Relaxed point defects in Ga5SnSb3Te (P1)

Each is one defect in a periodic cell, named by the atoms that it adds and removes. Nearby atoms may have rearranged, and its site needn't be the most stable one. Unless it was free, the lattice is the bulk crystal's, which may come from another functional.

Te in place of one Ga atom (Ga24Sb15Sn5Te6, charge +1), relaxed in r2SCAN+rVV10:
50
Lattice="-6.1376 6.8455 -6.8577 -6.127 6.8816 6.8468 9.2044 6.8621 0.0009" pbc="T T T"
Sb 1.416 11.29 -6.089
Ga -3.225 9.652 -5.595
Sn -4.545 7.505 -4.831
Ga -3.089 5.445 -4.221
Ga -0.107 12.462 -4.214
Sb -1.632 10.39 -3.576
Sb -7.66 10.309 -3.538
Sb 4.547 10.318 -3.481
Ga -0.088 8.343 -2.983
Ga -6.258 8.159 -2.945
Ga -3.1 15.049 -2.944
Sb -1.647 6.372 -2.205
Sb -4.674 13.064 -2.154
Sb 1.409 13.032 -2.12
Ga -0.014 4.436 -1.574
Ga -3.088 11.074 -1.482
Ga 3.018 11.064 -1.461
Ga -9.08 10.896 -1.413
Te -1.832 2.671 -0.862
Te -4.668 8.951 -0.83
Te 1.441 8.96 -0.784
Te -1.552 15.742 -0.776
Te -7.694 15.798 -0.77
Ga -3.093 6.875 -0.048
Ga 3.067 6.886 -0.025
Ga -6.092 13.705 -0.025
Ga 0.038 13.686 0.04
Sb 1.454 4.883 0.561
Sb -7.64 11.658 0.627
Sb -1.578 11.666 0.61
Sb 4.46 11.784 0.629
Ga -6.168 9.604 1.359
Ga -0.095 9.632 1.385
Ga 5.985 9.797 1.364
Ga -3.039 16.27 1.41
Sn 4.616 7.662 1.911
Sn -1.583 7.56 1.969
Sn -4.605 14.312 2.023
Sn 1.5 14.483 2.057
Ga -0.054 5.562 2.633
Ga -3.057 12.337 2.697
Ga 2.957 12.443 2.684
Sb -4.6 10.312 3.378
Sb 1.539 10.315 3.37
Ga -3.113 8.233 3.983
Ga -0.061 15.18 4.011
Sb -4.477 6.033 4.641
Sb -1.554 13.1 4.755
Ga 0.011 11.074 5.382
Te 2.906 13.586 6.714

Sb in place of one Sn atom (Ga50Sb31Sn9Te10, charge +1), relaxed in r2SCAN+rVV10:
100
Lattice="-6.1395 -13.7254 0.0033 -3.0591 -6.8266 13.7061 -12.2617 6.8822 6.8443" pbc="T T T"
Sb -4.681 -8.893 0.601
Sb -1.594 -2.051 0.621
Ga -3.146 -1.316 2.644
Ga -6.196 -8.161 2.65
Sb -7.703 -10.233 3.331
Sb -4.639 -3.389 3.346
Ga -9.276 -5.489 3.949
Ga -6.215 1.364 3.948
Ga -6.262 -12.346 3.991
Ga -3.151 -5.492 3.95
Sb -7.77 -14.391 4.726
Sb -10.817 -7.509 4.712
Sb -4.697 -7.499 4.73
Sb -7.763 -0.644 4.722
Ga -9.217 -9.505 5.382
Ga -12.286 -2.625 5.377
Ga -6.157 -2.635 5.372
Ga -9.212 4.215 5.364
Te -10.814 -11.601 6.085
Te -13.864 -4.76 6.081
Te -7.729 -4.746 6.085
Te -10.792 2.115 6.077
Ga -9.211 -13.699 6.848
Ga -12.248 -6.848 6.841
Ga -6.141 -6.849 6.847
Ga -9.204 0.01 6.839
Sb -13.854 -8.862 7.439
Sb -4.649 -2.011 7.444
Sb -7.72 -8.876 7.456
Sb -10.782 -2.019 7.456
Ga -12.377 -10.926 8.229
Ga -6.245 -10.931 8.221
Ga -9.292 -4.067 8.223
Ga -3.173 -4.067 8.217
Ga -15.408 -4.022 8.204
Ga -12.366 2.774 8.21
Sn -7.694 -12.994 8.84
Sb -16.901 -6.13 8.831
Sn -10.741 -6.133 8.835
Sn -4.622 -6.131 8.833
Sn -13.834 0.723 8.838
Sn -7.69 0.73 8.826
Ga -15.362 -8.197 9.516
Ga -9.251 -8.161 9.497
Ga -12.331 -1.303 9.483
Ga -6.184 -1.289 9.487
Sb -7.695 -17.089 10.197
Sb -16.915 -10.232 10.203
Sb -10.757 -10.221 10.203
Sb -4.618 -10.234 10.199
Sb -13.826 -3.376 10.227
Sb -7.674 -3.363 10.205
Ga -15.405 -12.336 10.795
Ga -9.274 -12.329 10.799
Ga -12.323 -5.481 10.795
Ga -6.202 -5.484 10.798
Sb -10.823 -14.342 11.571
Sb -13.89 -7.467 11.591
Sb -7.757 -7.486 11.581
Sb -10.83 -0.621 11.563
Ga -9.222 -16.339 12.211
Ga -18.417 -9.488 12.245
Ga -12.292 -9.485 12.219
Ga -6.144 -9.478 12.218
Ga -15.358 -2.605 12.238
Ga -9.211 -2.611 12.218
Te -10.79 -18.45 12.948
Te -13.868 -11.594 12.938
Te -7.721 -11.592 12.943
Te -16.921 -4.736 12.923
Te -10.795 -4.718 12.934
Te -13.861 2.133 12.928
Ga -12.269 -13.694 13.687
Ga -3.094 -6.857 13.65
Ga -15.34 -6.837 13.711
Ga -9.209 -6.831 13.69
Ga -12.267 0.03 13.688
Sb -13.855 -15.718 14.304
Sb -16.923 -8.861 14.319
Sb -10.8 -8.854 14.303
Sb -13.849 -1.995 14.317
Ga -12.387 -17.781 15.071
Ga -15.433 -10.911 15.075
Ga -9.311 -10.909 15.065
Ga -12.366 -4.051 15.074
Sn -16.884 -12.98 15.678
Sn -10.764 -12.972 15.684
Sn -13.818 -6.113 15.693
Sn -7.699 -6.118 15.687
Ga -15.388 -15.003 16.346
Ga -18.46 -8.134 16.351
Ga -12.325 -8.141 16.352
Ga -15.393 -1.271 16.353
Sb -10.744 -3.349 17.049
Sb -13.825 -10.212 17.061
Ga -18.465 -12.305 17.635
Ga -15.402 -5.457 17.651
Sb -16.952 -7.465 18.423
Sb -13.855 -0.6 18.419
Ga -18.39 -6.816 20.541

Te in place of one Sb atom (Ga50Sb29Sn10Te11, charge +1), relaxed in r2SCAN+rVV10:
100
Lattice="-6.1395 -13.7254 0.0033 -3.0591 -6.8266 13.7061 -12.2617 6.8822 6.8443" pbc="T T T"
Sb -4.657 -8.898 0.608
Sb -1.588 -2.02 0.595
Ga -6.2 -8.175 2.638
Ga -3.124 -1.307 2.635
Sb -7.702 -10.24 3.347
Sb -4.625 -3.374 3.341
Ga -6.219 -12.352 3.943
Ga -9.277 -5.494 3.947
Ga -3.164 -5.493 3.949
Ga -6.203 1.371 3.946
Sb -7.769 -14.36 4.722
Sb -10.822 -7.503 4.731
Sb -4.705 -7.504 4.721
Sb -7.752 -0.641 4.714
Ga -9.219 -9.5 5.377
Ga -12.29 -2.629 5.371
Ga -6.147 -2.633 5.367
Ga -9.217 4.233 5.37
Te -10.803 -11.609 6.089
Te -13.859 -4.748 6.074
Te -7.723 -4.745 6.074
Te -10.796 2.123 6.072
Ga -9.203 -13.705 6.845
Ga -12.275 -6.851 6.842
Ga -6.142 -6.853 6.844
Ga -9.207 0.023 6.816
Sb -10.767 -2.018 7.446
Sb -4.641 -2.017 7.443
Sb -13.86 -8.877 7.452
Sb -7.72 -8.882 7.454
Ga -12.367 -10.918 8.221
Ga -6.236 -10.931 8.221
Ga -15.433 -4.069 8.209
Ga -9.301 -4.087 8.203
Ga -3.164 -4.07 8.227
Ga -12.367 2.809 8.196
Sn -7.69 -12.992 8.837
Sn -16.896 -6.13 8.828
Sn -10.753 -6.145 8.828
Sn -4.626 -6.13 8.829
Sn -7.665 0.709 8.796
Sn -13.836 0.764 8.83
Ga -12.383 -1.314 9.427
Ga -15.389 -8.154 9.491
Ga -9.255 -8.165 9.49
Ga -6.159 -1.296 9.493
Sb -7.688 -17.087 10.205
Sb -16.919 -10.208 10.204
Sb -10.749 -10.234 10.203
Sb -4.615 -10.228 10.197
Sb -13.826 -3.388 10.213
Sb -7.669 -3.37 10.167
Ga -15.347 -12.254 10.754
Ga -9.263 -12.337 10.804
Ga -12.334 -5.495 10.79
Ga -6.199 -5.485 10.804
Sb -10.809 -14.348 11.577
Sb -13.895 -7.488 11.576
Sb -7.757 -7.49 11.568
Te -10.797 -0.63 11.58
Ga -9.208 -16.344 12.229
Ga -18.427 -9.461 12.24
Ga -12.277 -9.473 12.215
Ga -6.141 -9.474 12.22
Ga -9.139 -2.697 12.244
Ga -15.367 -2.617 12.214
Te -10.796 -18.443 12.936
Te -13.861 -11.583 12.947
Te -7.713 -11.587 12.94
Te -16.931 -4.727 12.925
Te -10.805 -4.726 12.932
Te -13.862 2.14 12.917
Ga -12.255 -13.685 13.685
Ga -6.133 -13.701 13.695
Ga -15.337 -6.826 13.688
Ga -9.194 -6.833 13.688
Ga -3.063 -6.82 13.685
Ga -12.313 0.055 13.775
Sb -13.844 -15.699 14.329
Sb -10.784 -8.858 14.301
Sb -16.921 -8.847 14.312
Sb -13.861 -2.018 14.297
Ga -12.371 -17.78 15.07
Ga -15.43 -10.886 15.079
Ga -9.297 -10.909 15.065
Ga -12.362 -4.055 15.086
Sn -16.857 -12.961 15.709
Sn -10.753 -12.971 15.688
Sn -13.825 -6.119 15.684
Sn -7.69 -6.113 15.684
Ga -12.316 -8.136 16.342
Ga -15.387 -1.268 16.345
Ga -15.391 -15.007 16.371
Ga -18.458 -8.133 16.35
Sb -13.81 -10.203 17.062
Sb -10.75 -3.349 17.061
Ga -15.403 -5.456 17.647
Ga -18.479 -12.315 17.653
Sb -16.95 -7.463 18.423
Sb -13.878 -0.604 18.419

Sb in place of one Te atom (Ga50Sb31Sn10Te9, charge -1), relaxed in r2SCAN+rVV10:
100
Lattice="-6.1395 -13.7254 0.0033 -3.0591 -6.8266 13.7061 -12.2617 6.8822 6.8443" pbc="T T T"
Sb -4.671 -8.898 0.604
Sb -1.59 -2.04 0.602
Ga -6.202 -8.177 2.649
Ga -3.124 -1.307 2.644
Sb -7.698 -10.253 3.347
Sb -4.619 -3.385 3.348
Ga -6.21 -12.356 3.95
Ga -9.279 -5.492 3.943
Ga -6.201 1.374 3.918
Ga -3.146 -5.5 3.952
Sb -7.753 -14.371 4.726
Sb -10.831 -7.505 4.71
Sb -4.694 -7.513 4.729
Sb -7.755 -0.635 4.711
Ga -9.22 -9.493 5.369
Ga -12.28 -2.63 5.374
Ga -6.153 -2.634 5.367
Ga -9.204 4.227 5.365
Te -10.799 -11.607 6.078
Te -13.867 -4.745 6.08
Te -7.731 -4.745 6.083
Te -10.796 2.119 6.08
Ga -9.205 -13.712 6.839
Ga -6.138 -6.851 6.846
Ga -12.263 -6.849 6.836
Ga -9.199 0.01 6.837
Sb -4.65 -2.013 7.449
Sb -13.86 -8.868 7.457
Sb -7.73 -8.875 7.459
Sb -10.783 -2.018 7.463
Ga -12.373 -10.928 8.217
Ga -6.235 -10.926 8.219
Ga -15.437 -4.058 8.22
Ga -9.303 -4.082 8.236
Ga -3.173 -4.073 8.22
Ga -12.369 2.789 8.221
Sn -7.693 -12.992 8.836
Sn -16.89 -6.129 8.828
Sn -4.633 -6.131 8.847
Sn -13.821 0.721 8.837
Sn -7.688 0.731 8.835
Sn -10.794 -6.124 8.854
Ga -15.391 -8.152 9.503
Ga -9.263 -8.136 9.502
Ga -12.318 -1.299 9.514
Ga -6.191 -1.303 9.49
Sb -7.692 -17.093 10.205
Sb -16.889 -10.225 10.2
Sb -10.76 -10.218 10.204
Sb -4.619 -10.231 10.209
Sb -13.813 -3.382 10.197
Sb -7.701 -3.346 10.217
Ga -15.414 -12.339 10.804
Ga -9.276 -12.331 10.801
Ga -6.228 -5.468 10.798
Ga -12.294 -5.445 10.878
Sb -10.829 -14.342 11.572
Sb -13.88 -7.467 11.563
Sb -7.765 -7.482 11.595
Sb -10.794 -0.635 11.579
Ga -9.225 -16.34 12.225
Ga -18.408 -9.479 12.229
Ga -12.279 -9.459 12.237
Ga -6.152 -9.472 12.221
Ga -9.269 -2.697 12.249
Ga -15.328 -2.612 12.221
Te -10.805 -18.453 12.938
Te -13.853 -11.586 12.933
Te -7.724 -11.589 12.942
Te -16.919 -4.724 12.93
Sb -10.8 -4.73 12.933
Te -13.854 2.136 12.931
Ga -12.27 -13.698 13.702
Ga -6.138 -13.7 13.706
Ga -15.311 -6.825 13.697
Ga -9.262 -6.753 13.656
Ga -3.068 -6.831 13.696
Ga -12.265 0.017 13.68
Sb -13.859 -15.724 14.281
Sb -16.907 -8.851 14.308
Sb -10.76 -8.842 14.307
Sb -13.839 -2.013 14.317
Ga -12.298 -4.062 14.996
Ga -12.389 -17.777 15.077
Ga -15.432 -10.915 15.073
Ga -9.307 -10.908 15.077
Sn -16.886 -12.988 15.677
Sn -10.753 -12.975 15.689
Sn -13.801 -6.073 15.685
Sn -7.698 -6.139 15.651
Ga -15.383 -15.018 16.334
Ga -18.453 -8.137 16.344
Ga -12.322 -8.125 16.33
Ga -15.387 -1.273 16.335
Sb -10.761 -3.35 17.041
Sb -13.814 -10.201 17.054
Ga -18.466 -12.323 17.641
Ga -15.398 -5.465 17.644
Sb -16.956 -7.466 18.431
Sb -13.882 -0.608 18.422

Sn in place of one Sb atom (Ga50Sb29Sn11Te10, charge -1), relaxed in r2SCAN+rVV10:
100
Lattice="-6.1395 -13.7254 0.0033 -3.0591 -6.8266 13.7061 -12.2617 6.8822 6.8443" pbc="T T T"
Ga -3.078 -6.883 0.013
Sb -4.658 -8.921 0.607
Sb -1.591 -2.031 0.6
Ga -6.178 -8.173 2.653
Ga -3.116 -1.316 2.652
Sb -7.682 -10.245 3.357
Sb -4.612 -3.391 3.35
Ga -6.194 -12.358 3.948
Ga -9.279 -5.496 3.949
Ga -3.138 -5.512 3.942
Ga -6.201 1.37 3.938
Sb -7.751 -14.367 4.732
Sb -10.831 -7.505 4.729
Sb -4.689 -7.509 4.748
Sb -7.748 -0.642 4.711
Ga -9.212 -9.493 5.375
Ga -12.283 -2.646 5.382
Ga -6.147 -2.64 5.366
Ga -9.214 4.229 5.366
Te -10.796 -11.607 6.085
Te -13.872 -4.757 6.065
Te -7.739 -4.738 6.089
Te -10.793 2.114 6.079
Ga -9.204 -13.716 6.847
Ga -6.143 -6.84 6.839
Ga -9.2 0.002 6.829
Ga -12.269 -6.842 6.853
Sb -13.861 -8.874 7.456
Sb -7.708 -8.885 7.46
Sb -10.792 -2.001 7.463
Sb -4.656 -2.017 7.455
Ga -12.374 -10.93 8.223
Ga -6.233 -10.947 8.22
Ga -9.328 -4.075 8.221
Ga -3.168 -4.074 8.217
Ga -15.383 -4.048 8.247
Ga -12.375 2.796 8.217
Sn -7.695 -13.001 8.847
Sn -16.882 -6.101 8.808
Sn -4.627 -6.14 8.84
Sn -13.795 0.714 8.834
Sn -7.697 0.733 8.828
Sn -10.768 -6.146 8.868
Ga -9.255 -8.166 9.491
Ga -15.398 -8.135 9.497
Ga -12.338 -1.336 9.515
Ga -6.202 -1.297 9.492
Sb -7.696 -17.097 10.208
Sb -16.883 -10.224 10.193
Sb -10.755 -10.233 10.21
Sb -4.621 -10.233 10.203
Sn -13.806 -3.363 10.195
Sb -7.701 -3.369 10.2
Ga -15.402 -12.331 10.812
Ga -9.28 -12.349 10.808
Ga -6.21 -5.476 10.804
Ga -12.372 -5.434 10.794
Sb -10.837 -14.355 11.575
Sb -13.868 -7.487 11.57
Sb -7.755 -7.496 11.577
Sb -10.812 -0.614 11.555
Ga -9.218 -16.333 12.233
Ga -18.407 -9.481 12.223
Ga -12.287 -9.483 12.23
Ga -6.145 -9.489 12.231
Ga -15.316 -2.628 12.17
Ga -9.221 -2.613 12.23
Te -10.796 -18.449 12.937
Te -13.849 -11.594 12.95
Te -7.729 -11.597 12.94
Te -16.927 -4.722 12.935
Te -10.785 -4.739 12.931
Te -13.852 2.132 12.926
Ga -12.268 -13.702 13.704
Ga -15.333 -6.827 13.671
Ga -9.192 -6.828 13.701
Ga -3.071 -6.829 13.706
Ga -12.262 0.016 13.677
Sb -13.852 -15.73 14.313
Sb -16.912 -8.855 14.307
Sb -10.775 -8.86 14.304
Sb -13.868 -1.993 14.295
Ga -12.362 -17.775 15.083
Ga -15.435 -10.914 15.074
Ga -9.299 -10.918 15.081
Ga -12.366 -4.039 15.053
Sn -16.894 -12.981 15.671
Sn -10.752 -12.986 15.696
Sn -13.817 -6.113 15.669
Sn -7.671 -6.12 15.69
Ga -15.39 -15.001 16.349
Ga -12.319 -8.14 16.341
Ga -15.375 -1.279 16.347
Ga -18.451 -8.143 16.351
Sb -10.75 -3.35 17.046
Sb -13.819 -10.21 17.056
Ga -18.468 -12.327 17.638
Ga -15.399 -5.466 17.643
Sb -16.95 -7.474 18.437
Sb -13.886 -0.6 18.433
